Relaxed structures from a DFT study of 1,2,4-triazole adsorbed on Mo(110), with half a layer of O in threefold hollows (2×1)

They can include metastable forms and reference structures, such as a clean host or a free molecule. Learned potentials proposed many of the starting structures, and made any amorphous part.

A slab (C2H3Mo64N3O8), relaxed in r2SCAN+rVV10 with the first 32 atoms held:
80
Lattice="10.8912 0 0 -3.6304 10.2683 0 0 0 29" pbc="T T F"
Mo 0.908 1.284 5
Mo 3.63 1.284 5
Mo 6.353 1.284 5
Mo 9.076 1.284 5
Mo 0 3.851 5
Mo 2.723 3.851 5
Mo 5.446 3.851 5
Mo 8.168 3.851 5
Mo -0.908 6.418 5
Mo 1.815 6.418 5
Mo 4.538 6.418 5
Mo 7.261 6.418 5
Mo -1.815 8.985 5
Mo 0.908 8.985 5
Mo 3.63 8.985 5
Mo 6.353 8.985 5
Mo 0 0 7.223
Mo 2.723 0 7.223
Mo 5.446 0 7.223
Mo 8.168 0 7.223
Mo -0.908 2.567 7.223
Mo 1.815 2.567 7.223
Mo 4.538 2.567 7.223
Mo 7.261 2.567 7.223
Mo -1.815 5.134 7.223
Mo 0.908 5.134 7.223
Mo 3.63 5.134 7.223
Mo 6.353 5.134 7.223
Mo -2.723 7.701 7.223
Mo 0 7.701 7.223
Mo 2.723 7.701 7.223
Mo 5.446 7.701 7.223
Mo 3.613 1.298 9.431
Mo 9.054 1.298 9.429
Mo 2.713 3.871 9.445
Mo 8.15 3.864 9.428
Mo 1.817 6.418 9.447
Mo 7.245 6.433 9.421
Mo 0.882 9.004 9.416
Mo 6.336 9.01 9.424
Mo 0.903 1.292 9.479
Mo 6.344 1.29 9.488
Mo -0.004 3.857 9.483
Mo 5.426 3.874 9.494
Mo -0.911 6.424 9.478
Mo 4.54 6.427 9.489
Mo -1.822 8.993 9.482
Mo 3.625 8.998 9.474
Mo 5.335 0.072 11.639
Mo 10.773 0.081 11.631
Mo 9.857 2.63 11.626
Mo 4.414 2.665 11.63
Mo 8.952 5.221 11.624
Mo 2.605 7.816 11.567
Mo 8.069 7.78 11.622
Mo 1.812 2.525 11.681
Mo 7.267 2.529 11.7
Mo 0.905 5.101 11.682
Mo 6.372 5.108 11.685
Mo 0.016 7.672 11.686
Mo 5.467 7.675 11.67
Mo -0.889 10.238 11.696
Mo 4.548 10.233 11.704
Mo 3.512 5.151 11.809
O 1.301 0.905 12.814
O 6.732 0.904 12.825
O 0.371 3.456 12.803
O 5.853 3.481 12.821
O -0.499 6.044 12.808
O -1.417 8.614 12.811
O 4.039 8.575 12.836
O 5.059 6.098 12.852
N 2.765 5.354 13.942
H 3.546 7.258 14.188
H 1.854 3.575 14.632
N 3.041 6.49 14.636
C 2.212 4.563 14.869
C 2.655 6.328 15.901
N 2.13 5.125 16.082
H 2.77 7.096 16.649

A slab (C2H3Mo64N3O8), relaxed in r2SCAN+rVV10 with the first 32 atoms held:
80
Lattice="10.8912 0 0 -3.6304 10.2683 0 0 0 29" pbc="T T F"
Mo 0.908 1.284 5
Mo 3.63 1.284 5
Mo 6.353 1.284 5
Mo 9.076 1.284 5
Mo 0 3.851 5
Mo 2.723 3.851 5
Mo 5.446 3.851 5
Mo 8.168 3.851 5
Mo -0.908 6.418 5
Mo 1.815 6.418 5
Mo 4.538 6.418 5
Mo 7.261 6.418 5
Mo -1.815 8.985 5
Mo 0.908 8.985 5
Mo 3.63 8.985 5
Mo 6.353 8.985 5
Mo 0 0 7.223
Mo 2.723 0 7.223
Mo 5.446 0 7.223
Mo 8.168 0 7.223
Mo -0.908 2.567 7.223
Mo 1.815 2.567 7.223
Mo 4.538 2.567 7.223
Mo 7.261 2.567 7.223
Mo -1.815 5.134 7.223
Mo 0.908 5.134 7.223
Mo 3.63 5.134 7.223
Mo 6.353 5.134 7.223
Mo -2.723 7.701 7.223
Mo 0 7.701 7.223
Mo 2.723 7.701 7.223
Mo 5.446 7.701 7.223
Mo 3.611 1.292 9.427
Mo 9.052 1.3 9.431
Mo 2.711 3.874 9.441
Mo 8.146 3.863 9.428
Mo 1.817 6.421 9.444
Mo 7.246 6.435 9.42
Mo 0.889 8.998 9.428
Mo 6.337 9.013 9.42
Mo 0.904 1.292 9.481
Mo 6.342 1.291 9.49
Mo -0.009 3.857 9.48
Mo 5.427 3.872 9.491
Mo -0.913 6.424 9.479
Mo 4.541 6.432 9.477
Mo -1.821 8.992 9.482
Mo 3.623 8.996 9.481
Mo 5.334 0.071 11.64
Mo 10.774 0.077 11.627
Mo 4.415 2.642 11.607
Mo 9.854 2.643 11.63
Mo 8.946 5.215 11.631
Mo 2.616 7.774 11.618
Mo 8.065 7.781 11.617
Mo 1.817 2.521 11.684
Mo 7.265 2.536 11.706
Mo 0.887 5.09 11.662
Mo 6.363 5.107 11.675
Mo 0.019 7.666 11.693
Mo 5.465 7.673 11.668
Mo -0.888 10.23 11.698
Mo 4.548 10.24 11.699
Mo 3.475 5.159 11.8
O 1.297 0.899 12.808
O 6.734 0.907 12.822
O 0.393 3.466 12.807
O -0.507 6.037 12.815
O 5.059 6.108 12.84
O -1.42 8.607 12.81
O 4.031 8.608 12.8
O 5.843 3.478 12.853
N 3.058 4.857 14.005
H 4.913 4.036 14.334
H 1.149 5.569 14.575
N 4.047 4.355 14.783
C 2.094 5.146 14.881
C 3.641 4.361 16.053
N 2.416 4.857 16.152
H 4.252 4 16.864

A slab (C2H3Mo64N3O8), relaxed in r2SCAN+rVV10 with the first 32 atoms held:
80
Lattice="10.8912 0 0 -3.6304 10.2683 0 0 0 29" pbc="T T F"
Mo 0.908 1.284 5
Mo 3.63 1.284 5
Mo 6.353 1.284 5
Mo 9.076 1.284 5
Mo 0 3.851 5
Mo 2.723 3.851 5
Mo 5.446 3.851 5
Mo 8.168 3.851 5
Mo -0.908 6.418 5
Mo 1.815 6.418 5
Mo 4.538 6.418 5
Mo 7.261 6.418 5
Mo -1.815 8.985 5
Mo 0.908 8.985 5
Mo 3.63 8.985 5
Mo 6.353 8.985 5
Mo 0 0 7.223
Mo 2.723 0 7.223
Mo 5.446 0 7.223
Mo 8.168 0 7.223
Mo -0.908 2.567 7.223
Mo 1.815 2.567 7.223
Mo 4.538 2.567 7.223
Mo 7.261 2.567 7.223
Mo -1.815 5.134 7.223
Mo 0.908 5.134 7.223
Mo 3.63 5.134 7.223
Mo 6.353 5.134 7.223
Mo -2.723 7.701 7.223
Mo 0 7.701 7.223
Mo 2.723 7.701 7.223
Mo 5.446 7.701 7.223
Mo 3.609 1.3 9.43
Mo 9.06 1.296 9.431
Mo 2.701 3.865 9.425
Mo 8.16 3.872 9.444
Mo 1.799 6.434 9.42
Mo 7.267 6.421 9.446
Mo 0.891 9.01 9.421
Mo 6.331 9.001 9.423
Mo 0.897 1.29 9.487
Mo 6.348 1.292 9.479
Mo -0.022 3.874 9.492
Mo 5.44 3.856 9.48
Mo -0.908 6.427 9.491
Mo 4.531 6.426 9.474
Mo -1.823 8.997 9.479
Mo 3.624 8.993 9.482
Mo 5.332 0.08 11.625
Mo 10.782 0.069 11.64
Mo 4.406 2.641 11.626
Mo 9.853 2.671 11.628
Mo 6.333 5.1 11.645
Mo 3.503 5.216 11.624
Mo 2.623 7.782 11.619
Mo 8.058 7.797 11.599
Mo 1.821 2.535 11.698
Mo 7.258 2.522 11.678
Mo 0.92 5.109 11.678
Mo 0.024 7.678 11.666
Mo 5.462 7.668 11.689
Mo -0.894 10.243 11.697
Mo 4.561 10.235 11.698
Mo 8.936 5.15 11.847
O 1.284 0.909 12.817
O 6.746 0.901 12.81
O 0.406 3.483 12.818
O 5.838 3.452 12.834
O 4.952 6.034 12.808
O -0.383 6.105 12.843
O -1.403 8.606 12.803
O 4.028 8.61 12.81
N 8.267 5.345 14.032
H 6.677 4.024 14.216
N 7.306 4.669 14.716
H -1.338 6.87 14.726
C -2.135 6.185 14.957
C 7.261 5.126 15.966
N 8.165 6.077 16.154
H 6.569 4.745 16.7

A slab (C2H3Mo64N3O8), relaxed in r2SCAN+rVV10 with the first 32 atoms held:
80
Lattice="10.8912 0 0 -3.6304 10.2683 0 0 0 29" pbc="T T F"
Mo 0.908 1.284 5
Mo 3.63 1.284 5
Mo 6.353 1.284 5
Mo 9.076 1.284 5
Mo 0 3.851 5
Mo 2.723 3.851 5
Mo 5.446 3.851 5
Mo 8.168 3.851 5
Mo -0.908 6.418 5
Mo 1.815 6.418 5
Mo 4.538 6.418 5
Mo 7.261 6.418 5
Mo -1.815 8.985 5
Mo 0.908 8.985 5
Mo 3.63 8.985 5
Mo 6.353 8.985 5
Mo 0 0 7.223
Mo 2.723 0 7.223
Mo 5.446 0 7.223
Mo 8.168 0 7.223
Mo -0.908 2.567 7.223
Mo 1.815 2.567 7.223
Mo 4.538 2.567 7.223
Mo 7.261 2.567 7.223
Mo -1.815 5.134 7.223
Mo 0.908 5.134 7.223
Mo 3.63 5.134 7.223
Mo 6.353 5.134 7.223
Mo -2.723 7.701 7.223
Mo 0 7.701 7.223
Mo 2.723 7.701 7.223
Mo 5.446 7.701 7.223
Mo 3.607 1.3 9.421
Mo 9.06 1.31 9.424
Mo 2.707 3.862 9.428
Mo 8.146 3.867 9.429
Mo 1.804 6.439 9.441
Mo 7.24 6.432 9.428
Mo 0.91 8.986 9.449
Mo 6.337 9.001 9.422
Mo 0.901 1.291 9.483
Mo 6.347 1.296 9.475
Mo -0.005 3.858 9.478
Mo 5.435 3.857 9.487
Mo -0.914 6.425 9.482
Mo 4.518 6.442 9.492
Mo -1.818 8.991 9.479
Mo 3.633 8.997 9.487
Mo 5.333 0.102 11.589
Mo 10.79 0.079 11.623
Mo 4.426 2.636 11.639
Mo 9.867 2.651 11.629
Mo 3.504 5.228 11.623
Mo 8.949 5.204 11.627
Mo 8.04 7.788 11.626
Mo 1.835 2.533 11.698
Mo 7.273 2.541 11.697
Mo 0.898 5.086 11.666
Mo 6.356 5.102 11.699
Mo -0.007 7.665 11.678
Mo 5.456 7.676 11.687
Mo -0.89 10.236 11.691
Mo 4.557 10.24 11.673
Mo 2.594 7.705 11.81
O 1.303 0.91 12.814
O 6.76 0.903 12.808
O 0.399 3.473 12.82
O 5.823 3.475 12.82
O -0.526 6.024 12.811
O 4.938 6.046 12.823
O -1.409 8.605 12.812
O 4.135 8.669 12.85
N 1.916 7.728 13.987
H 1.176 5.767 14.504
H 2.496 9.745 14.504
C 1.46 6.766 14.787
C 2.102 8.796 14.831
N 1.38 7.251 16.022
N 1.778 8.544 16.076
H 1.063 6.784 16.855

A slab (C2H3Mo64N3O8), relaxed in r2SCAN+rVV10 with the first 32 atoms held:
80
Lattice="10.8912 0 0 -3.6304 10.2683 0 0 0 29" pbc="T T F"
Mo 0.908 1.284 5
Mo 3.63 1.284 5
Mo 6.353 1.284 5
Mo 9.076 1.284 5
Mo 0 3.851 5
Mo 2.723 3.851 5
Mo 5.446 3.851 5
Mo 8.168 3.851 5
Mo -0.908 6.418 5
Mo 1.815 6.418 5
Mo 4.538 6.418 5
Mo 7.261 6.418 5
Mo -1.815 8.985 5
Mo 0.908 8.985 5
Mo 3.63 8.985 5
Mo 6.353 8.985 5
Mo 0 0 7.223
Mo 2.723 0 7.223
Mo 5.446 0 7.223
Mo 8.168 0 7.223
Mo -0.908 2.567 7.223
Mo 1.815 2.567 7.223
Mo 4.538 2.567 7.223
Mo 7.261 2.567 7.223
Mo -1.815 5.134 7.223
Mo 0.908 5.134 7.223
Mo 3.63 5.134 7.223
Mo 6.353 5.134 7.223
Mo -2.723 7.701 7.223
Mo 0 7.701 7.223
Mo 2.723 7.701 7.223
Mo 5.446 7.701 7.223
Mo 9.055 1.297 9.415
Mo 2.694 3.85 9.44
Mo 5.459 3.88 9.442
Mo 8.158 3.868 9.421
Mo 1.805 6.426 9.435
Mo 7.246 6.438 9.404
Mo -1.831 8.976 9.449
Mo 6.318 8.989 9.402
Mo 0.901 1.284 9.477
Mo 3.62 1.296 9.488
Mo 6.339 1.303 9.519
Mo 0 3.845 9.486
Mo -0.908 6.419 9.474
Mo 4.527 6.422 9.475
Mo 0.881 9.003 9.456
Mo 3.607 9.006 9.488
Mo 10.777 0.071 11.572
Mo 9.898 2.649 11.631
Mo 4.439 2.687 11.649
Mo 6.391 5.131 11.649
Mo 3.545 5.164 11.63
Mo 8.982 5.213 11.606
Mo 2.604 7.809 11.636
Mo 8.058 7.799 11.586
Mo 7.296 2.533 11.678
Mo 0.945 5.085 11.709
Mo -0.007 7.647 11.685
Mo 5.456 7.675 11.676
Mo -0.915 10.239 11.721
Mo 4.537 10.246 11.683
Mo 1.713 10.207 11.806
Mo 1.875 2.532 11.885
O 1.171 0.792 12.817
O 5.988 3.577 12.81
O -0.509 6.027 12.799
O 4.925 6.046 12.785
O -1.434 8.534 12.815
O 4.055 8.615 12.818
O 6.823 0.94 12.861
O 0.363 3.503 12.858
N 4.08 0.43 13.535
N 4.305 1.856 13.599
C 3.01 2.367 14.067
H 5.112 2.031 14.212
H 3.078 3.355 14.514
C 3.131 0.267 14.582
N 2.531 1.35 14.927
H -0.719 9.547 14.955

A slab (C2H3Mo64N3O8), relaxed in rev-vdW-DF2 with the first 32 atoms held:
80
Lattice="10.9054 0 0 -3.6351 10.2817 0 0 0 29.0377" pbc="T T F"
Mo 0.909 1.286 5.007
Mo 3.635 1.286 5.007
Mo 6.361 1.286 5.007
Mo 9.088 1.286 5.007
Mo 0 3.856 5.007
Mo 2.727 3.856 5.007
Mo 5.453 3.856 5.007
Mo 8.179 3.856 5.007
Mo -0.909 6.426 5.007
Mo 1.817 6.426 5.007
Mo 4.544 6.426 5.007
Mo 7.27 6.426 5.007
Mo -1.817 8.997 5.007
Mo 0.909 8.997 5.007
Mo 3.635 8.997 5.007
Mo 6.361 8.997 5.007
Mo 0 0 7.232
Mo 2.727 0 7.232
Mo 5.453 0 7.232
Mo 8.179 0 7.232
Mo -0.909 2.57 7.232
Mo 1.817 2.57 7.232
Mo 4.544 2.57 7.232
Mo 7.27 2.57 7.232
Mo -1.817 5.141 7.232
Mo 0.909 5.141 7.232
Mo 3.635 5.141 7.232
Mo 6.361 5.141 7.232
Mo -2.727 7.711 7.232
Mo 0 7.711 7.232
Mo 2.727 7.711 7.232
Mo 5.453 7.711 7.232
Mo 3.616 1.3 9.442
Mo 9.065 1.301 9.44
Mo 8.158 3.868 9.438
Mo 7.253 6.442 9.432
Mo 0.882 9.017 9.428
Mo 6.343 9.023 9.434
Mo 0.903 1.294 9.491
Mo 6.35 1.292 9.5
Mo -0.006 3.862 9.495
Mo 2.716 3.877 9.456
Mo 5.431 3.879 9.506
Mo -0.913 6.432 9.49
Mo 1.818 6.426 9.457
Mo 4.543 6.435 9.501
Mo -1.826 9.005 9.494
Mo 3.629 9.011 9.485
Mo 10.784 0.086 11.647
Mo 9.865 2.64 11.641
Mo 4.418 2.676 11.648
Mo 8.96 5.231 11.64
Mo 2.608 7.827 11.584
Mo 8.076 7.799 11.636
Mo 5.337 0.081 11.653
Mo 1.806 2.535 11.691
Mo 7.269 2.538 11.71
Mo 0.894 5.111 11.689
Mo 6.373 5.12 11.694
Mo 0.01 7.688 11.697
Mo 5.466 7.692 11.68
Mo -0.898 10.258 11.706
Mo 4.544 10.252 11.714
Mo 3.509 5.166 11.83
O 1.307 0.91 12.838
O 6.745 0.908 12.848
O 0.374 3.466 12.827
O 5.867 3.489 12.845
O -0.5 6.055 12.832
O -1.414 8.627 12.834
O 5.073 6.111 12.873
O 4.045 8.589 12.862
N 2.796 5.344 13.975
H 3.545 7.273 14.226
H 1.928 3.526 14.664
N 3.064 6.481 14.681
C 2.273 4.526 14.907
C 2.702 6.298 15.957
N 2.201 5.076 16.133
H 2.815 7.065 16.717

A slab (C2H3Mo64N3O8), relaxed in vdW-DF2 with the first 32 atoms held:
80
Lattice="11.1831 0 0 -3.7277 10.5435 0 0 0 29.7772" pbc="T T F"
Mo 0.932 1.318 5.134
Mo 3.727 1.318 5.134
Mo 6.523 1.318 5.134
Mo 9.319 1.318 5.134
Mo 0 3.954 5.134
Mo 2.796 3.954 5.134
Mo 5.592 3.954 5.134
Mo 8.387 3.954 5.134
Mo -0.932 6.59 5.134
Mo 1.864 6.59 5.134
Mo 4.66 6.59 5.134
Mo 7.456 6.59 5.134
Mo -1.864 9.226 5.134
Mo 0.932 9.226 5.134
Mo 3.727 9.226 5.134
Mo 6.523 9.226 5.134
Mo 0 0 7.417
Mo 2.796 0 7.417
Mo 5.592 0 7.417
Mo 8.387 0 7.417
Mo -0.932 2.636 7.417
Mo 1.864 2.636 7.417
Mo 4.66 2.636 7.417
Mo 7.456 2.636 7.417
Mo -1.864 5.272 7.417
Mo 0.932 5.272 7.417
Mo 3.727 5.272 7.417
Mo 6.523 5.272 7.417
Mo -2.796 7.907 7.417
Mo 0 7.907 7.417
Mo 2.796 7.907 7.417
Mo 5.592 7.907 7.417
Mo 0.931 1.327 9.734
Mo 3.711 1.332 9.685
Mo 6.515 1.324 9.745
Mo 9.295 1.335 9.681
Mo -0.002 3.961 9.736
Mo 2.785 3.977 9.696
Mo 5.571 3.98 9.749
Mo 8.364 3.968 9.679
Mo -0.935 6.596 9.732
Mo 1.87 6.593 9.703
Mo 4.662 6.598 9.747
Mo 7.439 6.607 9.671
Mo -1.868 9.234 9.737
Mo 0.905 9.244 9.671
Mo 3.724 9.24 9.732
Mo 6.505 9.255 9.671
Mo 11.045 0.084 11.943
Mo 4.508 2.748 11.943
Mo 10.098 2.707 11.94
Mo 9.169 5.358 11.938
Mo 2.66 8.026 11.9
Mo 8.268 7.998 11.929
Mo 5.463 0.066 11.954
Mo 1.866 2.579 11.991
Mo 7.47 2.589 12.014
Mo 0.93 5.22 11.98
Mo 6.554 5.239 11.996
Mo 0.03 7.866 12.001
Mo 5.628 7.88 11.973
Mo -0.898 10.502 12.012
Mo 4.683 10.502 12.018
Mo 3.568 5.266 12.15
O 1.335 0.915 13.135
O 6.908 0.916 13.145
O 0.384 3.537 13.127
O 6.017 3.567 13.143
O -0.513 6.188 13.125
O -1.452 8.83 13.132
O 5.199 6.268 13.165
O 4.153 8.801 13.152
N 2.954 5.36 14.441
H 3.988 7.133 14.771
H 1.791 3.697 15.07
N 3.388 6.431 15.197
C 2.291 4.61 15.344
C 2.983 6.263 16.47
N 2.29 5.128 16.596
H 3.204 6.969 17.252
